Relaxed structures from a DFT study of an O vacancy holding one H in amorphous In-Ga oxide (In:Ga = 1:2)

They can include metastable forms and reference structures, such as a clean host or a free molecule. Learned potentials proposed many of the starting structures, and made any amorphous part.

A periodic cell (Ga48HIn24O107, charge +1), relaxed in r2SCAN:
180
Lattice="13.0232 0 0 0 13.0232 0 0 0 13.0232" pbc="T T T"
In 12.729 0.55 0.007
In 6.493 0.165 0.057
O 2.139 10.483 0.074
O 0.475 7.328 0.167
H 11.898 4.832 0.314
Ga 11.275 10.714 0.406
Ga 9.234 8.207 0.501
O 9.552 10.093 0.543
O 9.354 3.468 0.572
O 8.465 6.386 0.578
O 2.828 1.103 0.664
Ga 2.655 12.241 0.709
O 0.376 2.505 0.761
Ga 7.524 3.507 1.001
O 8.936 12.588 1.05
In 2.195 8.518 1.074
In 3.51 4.82 1.179
Ga 0.508 5.778 1.18
O 11.094 1.41 1.34
O 6.798 1.844 1.39
O 6.824 9.596 1.511
In 5.062 10.708 1.644
O 0.902 12.736 1.566
In 5.858 7.632 1.702
Ga 8.138 10.956 1.707
O 5.185 5.655 2.016
Ga 1.704 1.63 2.127
O 2.095 6.215 2.136
O 4.135 8.781 2.118
O 6.543 12.236 2.056
Ga 12.056 2.937 2.202
O 11.626 11.035 2.151
O 3.39 11.669 2.293
O 9.298 8.358 2.413
O 2.682 3.418 2.611
O 12.684 4.888 2.625
In 10.129 13.012 2.72
O 7.688 4.132 2.759
O 1.619 9.351 2.853
Ga 6.832 0.856 3.003
In 0.567 11.186 3.027
O 10.025 5.666 3.132
O 0.272 2.089 3.251
O 6.946 6.939 3.356
O 2.801 0.972 3.489
Ga 6.216 5.088 3.471
Ga 8.789 7.003 3.494
In 10.597 9.612 3.474
O 8.952 11.093 3.458
O 10.763 2.941 3.593
Ga 9.304 4.035 3.739
O 11.817 7.918 3.748
O 8.506 0.946 3.78
Ga 3.93 2.36 3.788
In 1.629 4.917 3.858
Ga 11.674 6.1 3.947
O 5.055 3.771 4.047
Ga 3.276 9.095 3.969
O 5.365 1.045 4.081
Ga 3.399 12.318 4.063
O 4.364 10.632 4.393
O 11.362 12.979 4.414
O 12.38 10.283 4.568
O 1.715 11.761 4.604
O 0.391 6.369 4.896
In 12.248 1.879 5.002
O 4.447 7.902 4.952
Ga 0.125 8.522 4.992
O 8.666 7.253 5.328
O 1.938 8.636 5.287
O 8.735 4.361 5.433
O 2.936 5.311 5.422
O 6.238 5.415 5.442
In 6.466 7.553 5.502
O 0.479 3.811 5.551
O 10.075 9.917 5.633
In 8.206 11.04 5.593
O 3.481 2.563 5.668
Ga 11.37 11.546 5.666
In 9.041 1.235 5.79
Ga 4.541 4.486 5.763
O 11.085 5.626 5.778
O 6.683 9.646 5.919
Ga 5.086 11.006 6.06
O 3.798 12.576 6.078
O 6.473 12.312 6.219
O 0.756 1.301 6.307
In 5.333 1.322 6.25
O 7.33 2.143 6.317
Ga 1.81 2.778 6.421
Ga 12.801 5.36 6.364
In 3.043 7.215 6.364
O 10.785 2.097 6.477
Ga 9.365 5.955 6.52
O 9.677 12.359 6.504
In 1.695 12.517 6.51
Ga 7.23 3.99 6.568
O 12.365 8.373 6.803
O 12.777 11.648 6.838
Ga 10.585 8.867 7.089
O 5.396 3.585 7.162
O 4.264 6.022 7.593
O 6.598 7.587 7.678
O 8.329 4.94 7.837
O 9.714 7.421 7.829
O 4.896 10.141 7.79
O 7.856 10.965 7.931
O 0.282 5.806 8.042
O 2.313 8.408 8.036
Ga 6.706 9.433 7.973
O 2.123 3.364 8.095
O 5.511 0.81 8.232
Ga 11.223 1.809 8.213
O 10.562 10.269 8.326
Ga 6.687 12.402 8.329
In 0.359 7.904 8.554
Ga 9.523 11.873 8.559
Ga 12.674 12.025 8.601
O 1.298 12.882 8.68
O 11.18 0.049 8.818
O 12.409 3.087 8.838
In 3.929 4.235 8.782
Ga 5.525 6.64 8.839
O 8.275 0.278 8.915
Ga 3.618 9.325 8.906
Ga 0.872 4.327 9.142
O 9.938 2.605 9.329
O 12.876 10.498 9.627
Ga 8.47 4.62 9.667
O 7.334 9.19 9.714
In 8.96 7.862 9.82
O 4.578 7.966 9.783
O 2.354 5.213 9.889
Ga 5.099 0.927 9.994
O 5.436 5.21 9.991
O 5.792 12.078 10.04
Ga 8.501 1.688 10.05
O 4.451 2.727 10.113
O 7.405 3.165 10.098
Ga 11.115 10.108 10.175
Ga 1.716 0.595 10.287
Ga 11.321 3.596 10.322
O 10.956 8.279 10.322
O 3.05 10.435 10.264
O 7.814 6.226 10.376
O 9.711 11.265 10.498
O 0.581 7.882 10.61
O 3.483 0.229 10.728
O 12.9 4.625 10.832
O 10.006 4.815 10.802
O 1.588 2.285 11.077
Ga 4.442 11.387 11.139
Ga 5.797 3.696 11.181
In 1.15 10.503 11.29
In 1.772 6.331 11.445
Ga 7.194 9.886 11.437
Ga 4.659 8.108 11.613
O 0.857 12.606 11.565
O 5.822 1.507 11.686
O 8.963 1.048 11.76
O 11.64 2.405 11.793
O 5.354 9.796 11.798
Ga 12.146 7.955 11.878
O 8.233 8.426 11.942
In 3.536 2.083 12.048
Ga 0.496 3.391 12.123
Ga 9.307 12.199 12.118
Ga 7.297 6.262 12.167
O 12.247 9.815 12.159
O 7.542 11.528 12.216
O 3.095 7.618 12.409
O 6.958 4.406 12.51
O 11.162 12.31 12.521
O 4.323 3.887 12.562
O 5.79 7.139 12.666
Ga 10.134 1.995 12.856
In 10.187 5.327 12.92
O 4.546 12.022 12.926
O 1.558 4.779 12.954
O 10.811 7.344 12.962

A periodic cell (Ga48HIn24O107, charge +1), relaxed in HSE06:
180
Lattice="13.0232 0 0 0 13.0232 0 0 0 13.0232" pbc="T T T"
In 6.493 0.159 0.047
In 12.724 0.547 0.035
O 2.165 10.528 0.05
O 0.505 7.349 0.194
H 11.843 4.72 0.318
Ga 11.289 10.693 0.413
O 9.33 3.46 0.535
Ga 9.261 8.187 0.492
O 9.569 10.073 0.538
O 8.497 6.372 0.553
O 2.82 1.107 0.661
Ga 2.672 12.256 0.735
O 0.374 2.496 0.758
Ga 7.523 3.502 0.995
In 2.206 8.582 1.029
O 8.961 12.557 1.063
In 3.527 4.793 1.209
Ga 0.562 5.811 1.209
O 11.087 1.415 1.342
O 6.81 1.833 1.378
O 6.824 9.601 1.52
In 5.083 10.719 1.63
O 0.908 12.724 1.576
In 5.846 7.638 1.707
Ga 8.155 10.938 1.714
O 5.194 5.661 2.01
O 6.557 12.241 2.042
Ga 1.71 1.633 2.137
O 4.14 8.797 2.096
Ga 12.059 2.955 2.19
O 2.138 6.175 2.168
O 11.636 10.999 2.16
O 3.433 11.679 2.298
O 9.316 8.352 2.412
O 2.68 3.405 2.623
O 12.684 4.912 2.602
In 10.124 13.016 2.723
O 7.689 4.13 2.754
O 1.647 9.379 2.819
Ga 6.839 0.855 2.991
In 0.554 11.174 3.035
O 0.265 2.094 3.24
O 10.017 5.678 3.159
O 6.946 6.949 3.348
O 2.823 0.963 3.479
Ga 6.222 5.093 3.465
Ga 8.784 7.016 3.502
In 10.598 9.609 3.483
O 8.951 11.077 3.47
O 10.769 2.964 3.58
Ga 9.303 4.045 3.743
O 8.51 0.94 3.779
Ga 3.94 2.353 3.8
O 11.806 7.92 3.791
In 1.633 4.91 3.868
O 5.035 3.792 4.03
Ga 11.671 6.101 3.95
Ga 3.271 9.091 3.952
O 5.396 1.077 4.09
Ga 3.38 12.302 4.072
O 4.333 10.622 4.42
O 11.36 12.971 4.404
O 12.377 10.278 4.583
O 1.692 11.773 4.6
O 0.374 6.337 4.895
O 4.447 7.904 4.943
In 12.251 1.866 4.984
Ga 0.105 8.522 5.027
O 8.648 7.249 5.335
O 1.925 8.597 5.253
O 8.723 4.364 5.432
O 2.935 5.306 5.425
O 6.231 5.424 5.429
O 0.491 3.793 5.543
In 6.46 7.556 5.504
O 10.078 9.916 5.644
In 8.202 11.026 5.602
O 3.492 2.555 5.672
Ga 4.544 4.485 5.75
Ga 11.362 11.547 5.668
In 9.03 1.231 5.783
O 11.076 5.62 5.788
O 6.682 9.645 5.926
Ga 5.073 11.006 6.071
O 3.779 12.572 6.075
In 5.344 1.316 6.25
O 6.46 12.301 6.228
O 0.765 1.301 6.28
O 7.335 2.143 6.324
In 3.053 7.213 6.342
Ga 1.82 2.772 6.422
Ga 12.788 5.324 6.352
O 10.783 2.074 6.451
Ga 9.359 5.957 6.524
O 9.654 12.358 6.484
In 1.684 12.523 6.505
Ga 7.229 3.991 6.57
O 12.37 8.369 6.836
O 12.772 11.662 6.838
Ga 10.588 8.871 7.103
O 5.399 3.603 7.153
O 4.238 6.025 7.598
O 6.57 7.596 7.678
O 8.332 4.936 7.839
O 9.708 7.432 7.84
O 4.887 10.138 7.794
O 7.845 10.973 7.936
O 0.28 5.763 8.024
O 2.316 8.402 8.018
Ga 6.698 9.437 7.982
O 2.129 3.356 8.097
O 5.503 0.815 8.228
Ga 11.206 1.817 8.194
O 10.561 10.289 8.315
Ga 6.68 12.411 8.332
In 0.395 7.824 8.54
Ga 9.512 11.887 8.557
Ga 12.667 12.047 8.598
O 1.286 12.908 8.677
O 11.165 0.057 8.785
O 12.405 3.067 8.829
In 3.925 4.239 8.784
Ga 5.495 6.649 8.829
O 8.264 0.283 8.919
Ga 3.604 9.33 8.909
Ga 0.874 4.306 9.148
O 9.934 2.598 9.324
Ga 8.475 4.617 9.67
O 7.351 9.196 9.716
O 12.857 10.551 9.663
In 8.955 7.859 9.835
O 4.57 7.978 9.785
O 2.347 5.218 9.885
Ga 5.087 0.934 9.99
O 5.437 5.217 9.977
O 5.773 12.091 10.032
Ga 8.506 1.685 10.059
O 4.462 2.742 10.116
O 7.418 3.167 10.125
Ga 11.101 10.128 10.148
Ga 1.71 0.632 10.278
Ga 11.327 3.571 10.321
O 3.036 10.445 10.263
O 7.838 6.219 10.397
O 10.918 8.326 10.364
O 9.722 11.293 10.493
O 0.53 7.786 10.586
O 3.47 0.244 10.723
O 12.9 4.592 10.824
O 10.019 4.799 10.786
O 1.609 2.312 11.077
Ga 4.438 11.39 11.136
Ga 5.791 3.71 11.179
In 1.139 10.59 11.298
Ga 7.202 9.885 11.444
In 1.782 6.321 11.454
Ga 4.665 8.116 11.612
O 0.835 12.662 11.558
O 5.801 1.496 11.691
O 8.975 1.037 11.762
O 11.64 2.383 11.789
O 5.359 9.804 11.781
Ga 12.158 7.966 11.88
O 8.23 8.426 11.953
In 3.543 2.078 12.051
Ga 0.497 3.39 12.131
Ga 9.322 12.196 12.126
Ga 7.296 6.261 12.177
O 12.318 9.804 12.208
O 7.553 11.533 12.212
O 3.087 7.646 12.384
O 6.923 4.416 12.525
O 11.176 12.291 12.542
O 4.3 3.882 12.573
O 5.798 7.16 12.672
Ga 10.138 1.997 12.853
In 10.199 5.309 12.889
O 4.559 12.024 12.922
O 1.541 4.796 12.958
O 10.837 7.322 12.954

A periodic cell (Ga48In24O108), relaxed in r2SCAN:
180
Lattice="13.0232 0 0 0 13.0232 0 0 0 13.0232" pbc="T T T"
In 6.441 0.125 0.028
O 2.13 10.416 0.109
O 0.43 7.24 0.178
Ga 11.258 10.662 0.422
O 9.28 3.368 0.544
Ga 9.235 8.148 0.505
O 9.539 10.033 0.528
O 8.424 6.363 0.614
O 2.928 1.065 0.691
O 0.481 2.273 0.655
O 11.96 4.423 0.713
Ga 2.656 12.209 0.7
Ga 7.462 3.449 0.984
O 8.934 12.527 1.034
In 3.489 4.81 1.145
In 2.187 8.404 1.127
Ga 0.404 5.688 1.222
O 11.074 1.346 1.286
O 6.724 1.799 1.388
O 6.833 9.544 1.504
In 5.055 10.665 1.621
O 0.913 12.686 1.553
In 5.825 7.593 1.685
Ga 8.135 10.906 1.708
Ga 11.956 2.958 1.985
O 5.17 5.608 2.025
O 6.536 12.187 2.024
Ga 1.684 1.64 2.079
O 2.12 6.25 2.064
O 4.141 8.773 2.111
O 11.642 10.983 2.157
O 3.415 11.679 2.29
O 9.381 8.331 2.428
O 2.705 3.465 2.62
O 7.679 4.12 2.724
In 10.104 13 2.699
O 1.635 9.302 2.89
Ga 6.763 0.797 2.994
O 12.819 5.247 2.982
In 0.611 11.151 3.018
O 0.219 2.265 3.123
O 9.964 5.695 3.112
O 6.905 6.94 3.356
O 2.72 1.02 3.499
O 10.734 2.969 3.487
Ga 6.207 5.048 3.464
Ga 8.731 7.028 3.496
In 10.647 9.59 3.527
O 8.957 11.06 3.455
O 8.452 0.912 3.742
Ga 9.28 4.038 3.701
Ga 3.884 2.387 3.776
In 1.683 5.07 3.882
O 11.912 7.937 3.946
Ga 11.555 6.168 3.955
Ga 3.284 9.183 4.014
Ga 3.459 12.391 4.037
O 5.26 0.907 4.057
O 5.188 3.628 4.081
O 11.306 0.036 4.405
O 4.426 10.684 4.371
O 12.392 10.348 4.597
O 1.757 11.812 4.559
In 12.24 2.007 4.896
O 4.391 7.9 4.94
Ga 0.229 8.615 5.164
O 3.098 5.295 5.308
O 8.646 7.248 5.329
O 8.796 4.365 5.428
O 6.277 5.391 5.426
O 0.842 6.665 5.399
O 2.028 9.001 5.435
O 0.509 3.927 5.546
In 6.401 7.537 5.499
O 10.069 9.911 5.642
In 8.194 11.011 5.594
In 9.074 1.22 5.725
O 3.497 2.565 5.683
Ga 11.36 11.611 5.652
Ga 4.611 4.433 5.769
O 11.171 5.706 5.76
O 6.669 9.621 5.922
Ga 5.052 11.014 6.077
O 3.786 12.586 6.109
In 5.337 1.309 6.237
O 0.74 1.355 6.194
O 7.349 2.128 6.245
O 6.463 12.297 6.233
In 2.895 7.199 6.29
O 10.801 2.11 6.437
Ga 1.801 2.82 6.383
Ga 12.879 5.465 6.416
Ga 9.389 5.966 6.508
O 9.664 12.351 6.487
In 1.664 12.557 6.46
Ga 7.28 3.968 6.563
O 12.758 11.7 6.832
O 12.377 8.475 6.913
Ga 10.585 8.889 7.107
O 5.451 3.576 7.187
O 4.196 6.006 7.557
O 6.572 7.555 7.666
O 8.38 4.917 7.832
O 9.723 7.417 7.818
O 4.872 10.11 7.783
O 7.848 10.936 7.924
Ga 6.688 9.404 7.966
O 2.088 3.393 8.067
O 2.277 8.302 8.079
O 5.54 0.826 8.228
Ga 11.203 1.795 8.182
O 0.118 5.759 8.185
O 10.553 10.272 8.347
Ga 6.676 12.383 8.314
In 0.327 7.848 8.625
Ga 9.508 11.854 8.57
Ga 12.664 12.02 8.607
O 1.266 12.922 8.645
O 11.153 0.037 8.809
In 3.892 4.234 8.777
Ga 5.46 6.617 8.794
O 8.262 0.247 8.905
O 12.403 3.017 8.873
Ga 3.579 9.277 8.877
Ga 0.836 4.277 9.193
O 9.902 2.589 9.296
Ga 8.488 4.577 9.67
O 7.332 9.151 9.704
O 12.86 10.511 9.658
In 8.96 7.827 9.815
O 4.566 7.948 9.768
O 2.318 5.183 9.917
Ga 5.077 0.913 9.979
Ga 8.472 1.66 10.034
O 5.418 5.202 9.972
O 5.768 12.049 10.008
O 4.42 2.714 10.097
O 7.386 3.144 10.08
Ga 11.111 10.087 10.196
O 3.03 10.395 10.244
Ga 1.697 0.582 10.272
Ga 11.304 3.528 10.34
O 10.96 8.248 10.324
O 7.839 6.181 10.38
O 9.679 11.217 10.502
O 3.469 0.211 10.705
O 0.595 7.89 10.668
O 12.855 4.59 10.879
O 9.991 4.729 10.863
O 1.545 2.283 11.032
Ga 4.427 11.346 11.103
Ga 5.772 3.677 11.162
In 1.153 10.417 11.315
Ga 7.179 9.832 11.433
In 1.732 6.273 11.498
Ga 4.63 8.065 11.598
O 0.896 12.537 11.551
O 8.923 0.983 11.731
O 5.824 1.483 11.652
O 11.605 2.293 11.757
O 5.339 9.75 11.776
Ga 12.132 7.894 11.903
O 8.227 8.373 11.938
In 3.467 2.083 12.028
Ga 9.277 12.142 12.113
Ga 0.427 3.371 12.188
Ga 7.295 6.239 12.161
O 12.222 9.752 12.18
O 7.511 11.479 12.209
O 3.081 7.572 12.413
O 4.324 3.858 12.543
O 6.938 4.383 12.498
O 11.145 12.232 12.495
O 5.773 7.102 12.65
Ga 10.102 1.924 12.812
O 10.786 7.221 12.947
O 4.533 11.964 12.892
In 12.722 0.446 12.989
O 1.567 4.718 12.992
In 10.14 5.225 12.99

A periodic cell (Ga48HIn24O107, net moment 1 μB), relaxed in r2SCAN:
180
Lattice="13.0232 0 0 0 13.0232 0 0 0 13.0232" pbc="T T T"
O 2.288 10.697 0.004
O 0.693 5.353 0.202
O 0.825 2.458 0.343
Ga 11.428 10.69 0.405
O 9.196 3.361 0.471
Ga 9.29 8.182 0.483
O 9.702 10.045 0.51
O 3.129 1.308 0.605
O 8.472 6.351 0.573
Ga 2.863 12.454 0.644
O 0.317 8.026 0.733
Ga 7.419 3.467 0.975
In 2.3 8.817 1.038
O 9.052 12.517 1.049
H 11.682 3.976 1.151
O 6.707 1.775 1.321
In 5.183 10.65 1.307
O 11.132 1.296 1.36
In 3.419 5.042 1.482
O 6.961 9.498 1.528
O 1.042 12.877 1.45
Ga 0.44 6.458 1.649
In 5.888 7.622 1.697
Ga 8.218 10.889 1.672
O 6.635 12.148 1.938
Ga 1.71 1.733 2.02
O 4.238 8.85 2.007
O 5.255 5.619 2.053
O 11.764 10.994 2.147
O 3.666 11.787 2.154
Ga 11.769 2.852 2.255
O 2.155 6.428 2.411
O 9.468 8.3 2.414
O 2.646 3.515 2.713
O 7.671 4.083 2.731
In 10.147 12.92 2.758
Ga 6.773 0.721 2.933
O 1.798 9.527 2.881
O 12.727 5.353 2.969
In 0.649 11.291 3.023
O 0.213 2.236 3.118
O 9.951 5.653 3.204
O 2.781 1.023 3.373
O 6.944 6.937 3.376
O 9.057 11.018 3.441
Ga 6.247 5.046 3.504
Ga 8.765 7.05 3.51
In 10.745 9.565 3.496
O 8.441 0.857 3.737
O 10.631 2.85 3.712
Ga 3.928 2.345 3.764
Ga 9.226 4.02 3.766
Ga 3.619 12.4 3.923
O 5.284 0.811 4.039
O 5.197 3.607 4.042
In 1.554 5 4.007
O 11.946 7.896 4.014
Ga 3.3 9.217 4.032
Ga 11.505 6.147 4.102
O 4.45 10.683 4.387
O 11.477 12.976 4.354
O 1.901 11.863 4.487
O 12.467 10.312 4.585
O 4.36 7.856 4.889
In 12.277 1.887 4.997
O 8.653 7.25 5.343
Ga 0.213 8.591 5.281
O 3.046 5.18 5.399
O 6.231 5.365 5.439
O 2.018 8.939 5.44
O 8.736 4.352 5.469
O 0.798 6.564 5.488
In 6.372 7.541 5.473
O 0.463 3.835 5.581
In 8.262 10.937 5.628
Ga 11.38 11.553 5.635
In 9.004 1.199 5.741
O 3.573 2.481 5.663
O 10.152 9.851 5.655
Ga 4.598 4.345 5.752
O 11.151 5.635 5.867
O 6.682 9.619 5.885
Ga 5.08 10.98 6.092
O 0.851 1.288 6.166
O 3.859 12.561 6.152
In 5.341 1.178 6.312
O 7.279 2.122 6.263
In 2.867 7.157 6.295
Ga 1.868 2.775 6.353
O 6.497 12.258 6.358
O 9.692 12.329 6.391
In 1.75 12.471 6.42
O 10.766 1.994 6.482
Ga 9.361 5.983 6.543
Ga 7.239 3.965 6.599
Ga 12.861 5.362 6.552
O 12.805 11.668 6.76
O 12.423 8.372 7.025
Ga 10.644 8.852 7.157
O 5.412 3.59 7.263
O 4.176 6.074 7.588
O 6.596 7.54 7.606
O 4.844 9.972 7.712
O 8.349 4.94 7.82
O 9.726 7.403 7.847
O 7.96 10.83 7.906
O 2.208 3.303 8.024
Ga 6.713 9.378 7.964
O 2.212 8.218 8.139
Ga 11.095 1.66 8.244
O 0.141 5.543 8.306
O 5.561 0.743 8.364
O 10.662 10.26 8.358
Ga 6.728 12.281 8.415
Ga 12.72 11.911 8.538
O 1.392 12.699 8.54
Ga 9.557 11.773 8.645
O 12.376 2.843 8.848
In 3.899 4.285 8.773
Ga 5.455 6.716 8.761
In 0.31 7.601 8.799
O 11.2 12.925 8.817
O 8.313 0.17 8.913
Ga 3.536 9.232 8.857
O 9.858 2.42 9.432
Ga 0.938 3.883 9.354
Ga 8.616 4.591 9.604
O 12.972 10.438 9.618
O 7.358 8.996 9.674
O 4.594 7.995 9.816
O 2.329 5.042 9.926
O 5.421 5.284 9.908
In 9.059 7.802 9.879
Ga 1.914 0.53 10.044
Ga 5.08 1.152 10.047
O 7.458 3.234 10.022
O 6.038 11.395 9.954
Ga 8.279 1.532 10.186
Ga 11.233 10.029 10.221
O 3.077 10.369 10.234
Ga 11.322 3.406 10.314
O 11.081 8.193 10.311
O 7.901 6.141 10.425
O 3.666 0.086 10.492
O 1.644 2.275 10.458
O 4.502 2.86 10.531
O 9.751 11.114 10.541
O 10.125 4.79 10.652
O 12.883 4.384 10.901
O 0.632 7.565 10.86
Ga 6.003 3.898 10.978
Ga 4.497 11.37 11.001
O 6.549 1.112 11.132
Ga 7.105 9.953 11.239
In 1.227 10.612 11.264
O 0.997 12.704 11.415
In 1.941 6.039 11.624
Ga 4.592 8.11 11.653
O 9.038 0.87 11.793
O 11.547 2.369 11.945
O 8.192 8.385 11.953
O 5.325 9.77 11.971
In 2.846 2.63 12.079
Ga 12.298 7.934 12.065
O 12.303 9.833 12.055
Ga 7.321 6.438 12.153
Ga 9.404 12.046 12.151
O 7.626 11.385 12.3
O 3.012 7.66 12.445
O 11.29 12.273 12.5
O 6.691 4.43 12.583
O 3.313 4.563 12.556
Ga 12.803 3.835 12.663
O 5.718 7.086 12.671
O 4.689 12.142 12.747
In 12.819 0.619 12.848
In 10.144 5.25 12.806
Ga 10.049 1.845 12.95
In 6.612 0.136 12.953
O 10.861 7.256 12.96

A periodic cell (Ga48HIn24O107, net moment 1 μB), relaxed in HSE06:
180
Lattice="13.0232 0 0 0 13.0232 0 0 0 13.0232" pbc="T T T"
O 0.664 5.346 0.175
O 0.811 2.438 0.351
Ga 11.435 10.668 0.407
O 9.195 3.368 0.455
O 8.502 6.342 0.549
Ga 9.312 8.169 0.48
O 9.708 10.031 0.504
O 3.113 1.301 0.593
O 0.355 8.006 0.718
Ga 2.863 12.451 0.657
Ga 7.427 3.468 0.966
In 2.307 8.834 1.018
O 9.067 12.485 1.064
H 11.679 3.975 1.16
O 6.719 1.773 1.303
In 5.19 10.666 1.318
O 11.109 1.293 1.366
In 3.437 5.009 1.506
O 6.952 9.513 1.532
O 1.042 12.867 1.462
Ga 0.457 6.438 1.63
In 5.881 7.635 1.694
Ga 8.23 10.874 1.685
O 6.643 12.158 1.928
Ga 1.706 1.722 2.027
O 4.244 8.862 1.965
O 5.251 5.638 2.054
O 11.797 10.92 2.143
O 3.683 11.798 2.16
Ga 11.761 2.838 2.253
O 2.16 6.385 2.402
O 9.469 8.303 2.419
O 2.64 3.504 2.726
O 7.669 4.09 2.724
In 10.123 12.929 2.771
Ga 6.77 0.73 2.919
O 1.823 9.535 2.865
O 12.733 5.379 2.976
In 0.642 11.268 3.036
O 0.203 2.226 3.116
O 9.942 5.666 3.226
O 2.792 1.021 3.37
O 6.939 6.955 3.366
O 9.067 11.011 3.446
Ga 6.249 5.059 3.496
Ga 8.757 7.062 3.516
In 10.746 9.563 3.505
O 8.435 0.871 3.73
O 10.627 2.863 3.711
Ga 3.93 2.343 3.774
Ga 9.223 4.031 3.767
Ga 3.601 12.397 3.932
O 5.296 0.83 4.039
O 5.18 3.629 4.025
In 1.552 5.007 4.008
Ga 3.284 9.226 4.047
Ga 11.502 6.151 4.106
O 11.92 7.901 4.059
O 11.492 12.969 4.321
O 4.431 10.685 4.402
O 1.883 11.867 4.49
O 12.459 10.308 4.599
O 4.357 7.874 4.897
In 12.275 1.873 4.987
O 8.631 7.244 5.347
Ga 0.195 8.586 5.307
O 3.048 5.19 5.387
O 6.223 5.383 5.422
O 2 8.921 5.432
O 8.722 4.355 5.466
O 0.795 6.559 5.503
In 6.367 7.553 5.476
O 0.474 3.835 5.571
Ga 11.371 11.564 5.623
In 8.988 1.208 5.73
O 3.582 2.487 5.667
Ga 4.599 4.353 5.736
O 10.155 9.847 5.671
In 8.271 10.92 5.651
O 11.148 5.631 5.869
O 6.683 9.628 5.886
O 0.859 1.302 6.147
Ga 5.077 10.984 6.097
O 3.845 12.57 6.137
In 5.341 1.167 6.306
O 7.271 2.125 6.26
Ga 1.873 2.784 6.35
In 2.867 7.157 6.283
O 9.674 12.34 6.315
O 6.48 12.256 6.379
In 1.737 12.489 6.414
O 10.763 1.971 6.466
Ga 12.857 5.346 6.543
Ga 9.356 5.987 6.543
Ga 7.232 3.97 6.597
O 12.793 11.696 6.752
O 12.429 8.37 7.058
Ga 10.651 8.857 7.177
O 5.412 3.627 7.253
O 4.149 6.082 7.595
O 6.571 7.562 7.608
O 4.84 9.978 7.713
O 8.354 4.934 7.817
O 9.723 7.409 7.848
O 7.964 10.84 7.907
O 2.213 3.315 8.018
Ga 6.705 9.395 7.981
O 2.227 8.224 8.13
Ga 11.083 1.657 8.234
O 0.152 5.522 8.293
O 5.562 0.77 8.359
O 10.656 10.263 8.375
Ga 6.722 12.297 8.413
Ga 12.708 11.92 8.529
O 1.38 12.714 8.533
Ga 9.544 11.76 8.706
O 12.373 2.823 8.845
In 3.894 4.296 8.772
Ga 5.434 6.723 8.751
In 0.359 7.555 8.781
O 11.181 12.92 8.791
O 8.31 0.164 8.928
Ga 3.538 9.239 8.863
O 9.859 2.405 9.434
Ga 0.942 3.87 9.357
Ga 8.619 4.593 9.602
O 12.965 10.476 9.634
O 7.381 9.017 9.681
O 4.596 8.001 9.817
O 2.331 5.034 9.942
O 5.429 5.28 9.885
In 9.055 7.802 9.876
O 6.023 11.407 9.93
Ga 1.918 0.529 10.04
Ga 5.084 1.155 10.047
O 7.474 3.234 10.041
Ga 8.283 1.526 10.199
Ga 11.243 10.027 10.23
O 3.072 10.375 10.236
Ga 11.323 3.388 10.309
O 11.043 8.209 10.346
O 7.918 6.141 10.433
O 3.67 0.088 10.486
O 1.674 2.275 10.452
O 4.514 2.863 10.541
O 10.132 4.777 10.637
O 9.777 11.125 10.565
O 0.607 7.517 10.837
O 12.883 4.35 10.89
Ga 6.011 3.906 10.97
Ga 4.505 11.371 10.994
O 6.551 1.104 11.132
Ga 7.119 9.93 11.271
In 1.227 10.647 11.261
O 0.994 12.724 11.415
In 1.941 6.032 11.635
Ga 4.596 8.111 11.654
O 9.044 0.866 11.807
O 11.55 2.36 11.947
O 8.191 8.38 11.964
O 5.332 9.769 11.952
In 2.853 2.624 12.077
Ga 12.306 7.93 12.058
O 12.329 9.827 12.058
Ga 7.329 6.436 12.158
Ga 9.413 12.046 12.174
O 7.632 11.393 12.285
O 3.008 7.666 12.423
O 11.302 12.262 12.53
O 6.684 4.434 12.582
O 3.281 4.547 12.589
Ga 12.808 3.81 12.651
O 5.731 7.099 12.673
O 4.695 12.132 12.747
In 10.165 5.25 12.783
In 6.607 0.126 12.945
In 12.822 0.603 12.869
Ga 10.053 1.857 12.948
O 10.886 7.253 12.974
O 2.283 10.708 13.021
